Relaxed structures from a DFT study of Li in place of Al at the 180° domain wall on (10-10) in wurtzite AlN

They can include metastable forms and reference structures, such as a clean host or a free molecule. Learned potentials proposed many of the starting structures, and made any amorphous part.

The defect with the wall at one place (Al107LiN108, charge -2), relaxed in r2SCAN+rVV10:
216
Lattice="9.9454 0 0 0 9.3111 0 -0.0006 1.5534 24.2525" pbc="T T T"
N 2.72 2.241 0.939
N 7.692 2.241 0.937
Al 9.612 2.241 0.949
N 2.72 5.346 0.939
N 7.692 5.346 0.937
Al 9.612 5.347 0.949
N 2.72 8.449 0.939
N 7.692 8.449 0.938
Al 4.639 2.241 0.95
Al 4.639 5.346 0.95
Al 4.64 8.449 0.951
Al 9.612 8.449 0.951
N 0.249 0.69 1.812
Al 2.137 0.69 1.81
N 5.222 0.69 1.813
Al 7.11 0.69 1.808
N 0.249 3.794 1.807
Al 2.137 3.794 1.808
N 5.222 3.794 1.811
Al 7.109 3.794 1.806
N 0.249 6.898 1.812
Al 2.137 6.898 1.81
N 5.222 6.898 1.813
Al 7.11 6.898 1.809
N 2.727 0.69 3.599
Al 4.622 0.69 3.618
N 7.699 0.69 3.597
Al 9.595 0.69 3.617
N 2.727 3.794 3.596
Al 4.621 3.794 3.615
N 7.698 3.794 3.593
Al 9.594 3.794 3.608
N 2.727 6.898 3.599
Al 4.622 6.898 3.618
N 7.699 6.898 3.597
Al 9.595 6.898 3.617
N 0.24 2.246 4.483
Al 2.138 2.243 4.506
N 5.213 2.243 4.492
Al 7.111 2.243 4.503
N 0.24 5.342 4.483
Al 2.138 5.346 4.506
N 5.213 5.345 4.492
Al 7.111 5.345 4.503
N 0.241 8.45 4.49
Al 2.138 8.45 4.51
N 5.214 8.45 4.494
Al 7.114 8.45 4.508
N 2.729 2.243 6.282
Al 4.624 2.242 6.303
N 7.697 2.246 6.278
Al 9.596 2.246 6.294
N 2.729 5.345 6.282
Al 4.624 5.347 6.303
N 7.697 5.342 6.278
Al 9.596 5.342 6.294
N 2.727 8.45 6.287
Al 4.625 8.45 6.306
N 7.703 8.45 6.282
Al 9.604 8.45 6.31
N 0.239 0.708 7.153
Al 2.131 0.691 7.204
N 5.22 0.693 7.174
Al 7.118 0.691 7.197
N 0.241 3.794 7.173
Al 2.138 3.794 7.196
N 5.214 3.794 7.181
Al 7.112 3.794 7.196
N 0.239 6.88 7.153
Al 2.131 6.897 7.204
N 5.22 6.896 7.174
Al 7.118 6.898 7.197
N 2.746 0.702 8.969
Al 4.631 0.688 8.99
N 7.701 0.697 8.964
Al 9.611 0.669 8.997
N 2.732 3.794 8.971
Al 4.628 3.794 8.995
N 7.701 3.794 8.97
Al 9.602 3.794 8.991
N 2.746 6.886 8.969
Al 4.631 6.901 8.99
N 7.701 6.891 8.964
Al 9.611 6.92 8.997
N 0.289 8.45 9.73
N 5.215 8.45 9.85
N 0.243 2.247 9.86
Al 2.134 2.238 9.876
N 5.222 2.244 9.872
Al 7.119 2.236 9.877
N 0.243 5.342 9.86
N 5.222 5.344 9.872
Al 2.134 5.351 9.876
Al 7.119 5.352 9.877
Al 2.109 8.45 9.878
Al 7.135 8.45 9.899
N 2.743 2.247 11.657
Al 4.622 2.239 11.682
N 7.702 2.249 11.66
Al 9.6 2.216 11.685
N 2.743 5.342 11.657
Al 4.622 5.35 11.682
N 7.702 5.34 11.66
Al 9.6 5.373 11.685
Al 4.658 8.45 11.677
Li 9.592 8.45 11.674
N 2.758 8.45 11.66
N 7.583 8.45 11.657
N 0.217 3.795 12.526
Al 2.129 3.795 12.514
N 5.211 3.795 12.543
Al 7.135 3.795 12.524
Al 2.1 6.908 12.518
Al 7.16 6.922 12.52
Al 2.1 9.992 12.518
Al 7.16 9.978 12.52
N 0.252 6.806 12.597
N 5.203 6.882 12.553
N 5.203 10.018 12.553
N 0.252 10.094 12.596
Al 0.324 3.795 14.394
N 2.249 3.795 14.41
Al 5.311 3.795 14.409
N 7.229 3.795 14.419
Al 0.336 6.893 14.397
N 2.275 6.905 14.432
Al 5.307 6.895 14.405
N 7.223 6.894 14.428
Al 0.336 10.007 14.397
N 2.275 9.996 14.432
Al 5.307 10.006 14.405
N 7.223 10.006 14.428
Al 2.834 2.24 15.258
N 4.727 2.249 15.297
Al 7.818 2.241 15.267
N 9.699 2.252 15.314
Al 2.834 5.349 15.258
N 4.727 5.341 15.297
Al 7.818 5.349 15.267
N 9.699 5.338 15.314
Al 2.847 8.45 15.267
N 4.737 8.45 15.298
Al 7.821 8.45 15.257
N 9.703 8.45 15.307
Al 0.356 2.246 17.075
N 2.252 2.246 17.086
Al 5.327 2.244 17.071
N 7.221 2.245 17.087
Al 0.356 5.344 17.075
N 2.252 5.344 17.086
Al 5.327 5.346 17.071
N 7.221 5.345 17.087
Al 0.357 8.45 17.069
N 2.253 8.45 17.092
Al 5.333 8.45 17.069
N 7.226 8.45 17.085
Al 2.839 3.795 17.961
N 4.738 3.795 17.982
Al 7.813 3.795 17.962
N 9.71 3.795 17.991
Al 2.839 6.898 17.959
N 4.739 6.898 17.979
Al 7.814 6.899 17.958
N 9.712 6.898 17.984
Al 2.839 10.003 17.959
N 4.739 10.003 17.979
Al 7.814 10.002 17.958
N 9.712 10.003 17.984
Al 0.354 3.795 19.765
N 2.252 3.795 19.772
Al 5.326 3.795 19.761
N 7.224 3.795 19.771
Al 0.354 6.899 19.761
N 2.253 6.898 19.77
Al 5.326 6.899 19.759
N 7.225 6.899 19.769
Al 0.354 10.003 19.761
N 2.253 10.004 19.77
Al 5.326 10.003 19.758
N 7.225 10.003 19.769
Al 2.843 2.243 20.649
Al 7.816 2.243 20.648
Al 2.843 5.347 20.649
Al 7.816 5.347 20.648
Al 2.843 8.451 20.648
Al 7.816 8.451 20.647
N 4.738 2.243 20.665
N 9.711 2.243 20.668
N 4.738 5.347 20.665
N 9.711 5.348 20.668
N 4.738 8.451 20.663
N 9.711 8.451 20.666
N 7.214 2.243 22.449
N 7.214 5.347 22.449
N 2.242 8.451 22.449
N 7.214 8.451 22.448
Al 0.354 2.243 22.458
N 2.242 2.243 22.45
Al 5.326 2.243 22.457
Al 0.354 5.348 22.458
N 2.242 5.347 22.45
Al 5.326 5.347 22.457
Al 0.354 8.451 22.457
Al 5.326 8.451 22.456
Al 2.824 3.795 23.315
N 4.744 3.795 23.323
Al 7.796 3.795 23.314
N 9.716 3.795 23.323
Al 2.824 6.899 23.315
N 4.744 6.899 23.323
Al 7.796 6.899 23.314
N 9.716 6.9 23.323
Al 2.824 10.002 23.315
N 4.744 10.002 23.324
Al 7.796 10.002 23.314
N 9.716 10.002 23.324

The defect with the wall at one place (Al107LiN108, charge -2), relaxed in r2SCAN+rVV10:
216
Lattice="9.9454 0 0 0 9.3111 0 -0.0006 1.5534 24.2525" pbc="T T T"
N 2.719 2.241 0.939
Al 4.638 2.241 0.95
N 7.691 2.241 0.938
Al 9.611 2.241 0.949
N 2.719 5.346 0.939
Al 4.638 5.346 0.95
N 7.691 5.346 0.938
Al 9.611 5.347 0.949
N 2.719 8.449 0.939
N 7.691 8.449 0.939
Al 4.638 8.449 0.95
Al 9.611 8.449 0.951
N 0.249 0.69 1.812
Al 2.137 0.69 1.81
N 5.221 0.69 1.813
Al 7.11 0.69 1.809
N 0.249 3.794 1.807
Al 2.137 3.794 1.808
N 5.221 3.794 1.811
Al 7.109 3.794 1.806
N 0.249 6.898 1.812
Al 2.137 6.898 1.81
N 5.221 6.898 1.813
Al 7.11 6.898 1.809
N 2.728 0.69 3.599
Al 4.623 0.69 3.617
N 7.701 0.69 3.597
Al 9.597 0.69 3.617
N 2.728 3.794 3.596
Al 4.622 3.794 3.615
N 7.7 3.794 3.593
Al 9.595 3.794 3.609
N 2.728 6.898 3.599
Al 4.623 6.898 3.618
N 7.701 6.898 3.597
Al 9.597 6.898 3.617
N 0.243 2.246 4.484
Al 2.141 2.243 4.507
N 5.215 2.243 4.491
Al 7.114 2.243 4.504
N 0.243 5.342 4.484
Al 2.141 5.346 4.507
N 5.215 5.345 4.491
Al 7.114 5.345 4.504
N 0.243 8.449 4.491
Al 2.141 8.45 4.511
N 5.216 8.45 4.494
Al 7.117 8.45 4.508
N 2.734 2.243 6.282
Al 4.629 2.242 6.302
N 7.702 2.246 6.278
Al 9.601 2.246 6.295
N 2.734 5.345 6.282
Al 4.629 5.346 6.303
N 7.702 5.342 6.278
Al 9.601 5.342 6.295
N 2.732 8.45 6.288
Al 4.629 8.45 6.306
N 7.708 8.45 6.282
Al 9.608 8.45 6.31
N 0.245 0.708 7.154
Al 2.136 0.691 7.206
N 5.225 0.693 7.173
Al 7.124 0.691 7.199
N 0.247 3.794 7.175
Al 2.144 3.794 7.197
N 5.221 3.794 7.18
Al 7.119 3.794 7.197
N 0.245 6.881 7.155
Al 2.136 6.898 7.206
N 5.225 6.895 7.173
Al 7.124 6.898 7.199
N 2.752 0.702 8.97
Al 4.637 0.689 8.988
N 7.71 0.697 8.965
Al 9.618 0.668 8.997
N 2.74 3.794 8.971
Al 4.636 3.794 8.993
N 7.71 3.794 8.97
Al 9.61 3.794 8.993
N 2.752 6.887 8.97
Al 4.637 6.9 8.988
N 7.71 6.892 8.965
Al 9.618 6.921 8.997
N 0.296 8.45 9.736
N 5.222 8.45 9.846
N 0.252 2.246 9.863
Al 2.146 2.238 9.882
N 5.232 2.244 9.871
Al 7.132 2.236 9.883
N 0.252 5.342 9.863
N 5.232 5.344 9.871
Al 2.146 5.351 9.882
Al 7.132 5.352 9.883
Al 2.119 8.45 9.887
Al 7.143 8.45 9.902
N 2.75 2.249 11.66
Al 4.636 2.241 11.674
N 7.707 2.247 11.665
Al 9.619 2.213 11.684
N 2.75 5.34 11.66
Al 4.636 5.348 11.674
N 7.707 5.342 11.665
Al 9.619 5.376 11.684
Al 4.68 8.45 11.67
N 7.567 8.45 11.666
N 2.769 8.45 11.665
Li 9.61 8.45 11.666
Al 2.125 3.795 12.542
Al 7.126 3.795 12.548
Al 2.111 6.908 12.547
Al 7.136 6.92 12.542
Al 2.111 9.993 12.547
Al 7.136 9.98 12.542
N 0.239 3.795 12.554
N 5.227 3.795 12.569
N 0.29 6.799 12.627
N 5.217 6.878 12.579
N 5.217 10.022 12.579
N 0.29 10.101 12.627
Al 9.606 3.795 14.345
Al 9.61 6.898 14.326
Al 9.61 10.002 14.326
N 2.731 3.795 14.355
Al 4.622 3.795 14.354
N 7.712 3.795 14.357
N 2.749 6.9 14.371
Al 4.626 6.896 14.354
N 7.711 6.895 14.366
N 2.749 10.001 14.371
Al 4.626 10.004 14.354
N 7.711 10.006 14.366
Al 2.133 2.237 15.203
N 5.209 2.248 15.236
Al 7.133 2.241 15.209
N 5.209 5.341 15.236
Al 7.133 5.348 15.209
Al 2.133 5.352 15.204
N 0.228 8.45 15.245
Al 2.143 8.45 15.206
N 5.215 8.45 15.232
Al 7.137 8.45 15.204
N 0.218 2.251 15.259
N 0.218 5.338 15.259
Al 0.33 2.247 17.105
N 2.251 2.244 17.109
Al 5.305 2.244 17.095
N 7.223 2.245 17.111
Al 0.33 5.343 17.105
N 2.251 5.346 17.109
Al 5.305 5.345 17.095
N 7.223 5.345 17.111
Al 0.329 8.45 17.095
N 2.25 8.45 17.111
Al 5.308 8.45 17.091
N 7.225 8.45 17.11
Al 2.833 3.795 17.952
N 4.722 3.795 17.983
Al 7.808 3.795 17.957
N 9.693 3.795 17.997
Al 2.834 6.899 17.951
N 4.723 6.899 17.98
Al 7.809 6.899 17.953
N 9.695 6.899 17.989
Al 2.834 10.002 17.95
N 4.723 10.002 17.98
Al 7.809 10.002 17.953
N 9.695 10.002 17.989
Al 0.349 3.795 19.771
N 2.245 3.795 19.771
Al 5.32 3.795 19.764
N 7.216 3.795 19.772
Al 0.349 6.899 19.766
N 2.246 6.899 19.769
Al 5.321 6.899 19.761
N 7.217 6.899 19.769
Al 0.349 10.002 19.765
N 2.246 10.003 19.769
Al 5.321 10.002 19.761
N 7.217 10.003 19.769
Al 2.835 2.243 20.646
Al 7.808 2.243 20.647
Al 2.835 5.347 20.647
Al 7.808 5.347 20.647
Al 2.835 8.451 20.645
Al 7.808 8.451 20.646
N 4.732 2.243 20.664
N 9.704 2.242 20.668
N 4.732 5.348 20.664
N 9.704 5.348 20.668
N 4.732 8.451 20.663
N 9.704 8.451 20.666
N 2.238 2.243 22.45
N 7.21 2.243 22.45
N 2.238 5.347 22.45
N 7.21 5.347 22.45
N 2.238 8.451 22.449
N 7.21 8.451 22.449
Al 0.35 2.243 22.459
Al 5.322 2.243 22.456
Al 0.35 5.348 22.459
Al 5.322 5.347 22.456
Al 0.35 8.451 22.457
Al 5.322 8.451 22.456
Al 2.82 3.795 23.314
N 4.74 3.795 23.322
Al 7.793 3.795 23.314
N 9.713 3.795 23.323
Al 2.82 6.899 23.314
N 4.74 6.899 23.322
Al 7.793 6.899 23.314
N 9.713 6.9 23.323
Al 2.82 10.002 23.315
N 4.74 10.002 23.323
Al 7.793 10.002 23.315
N 9.713 10.002 23.324
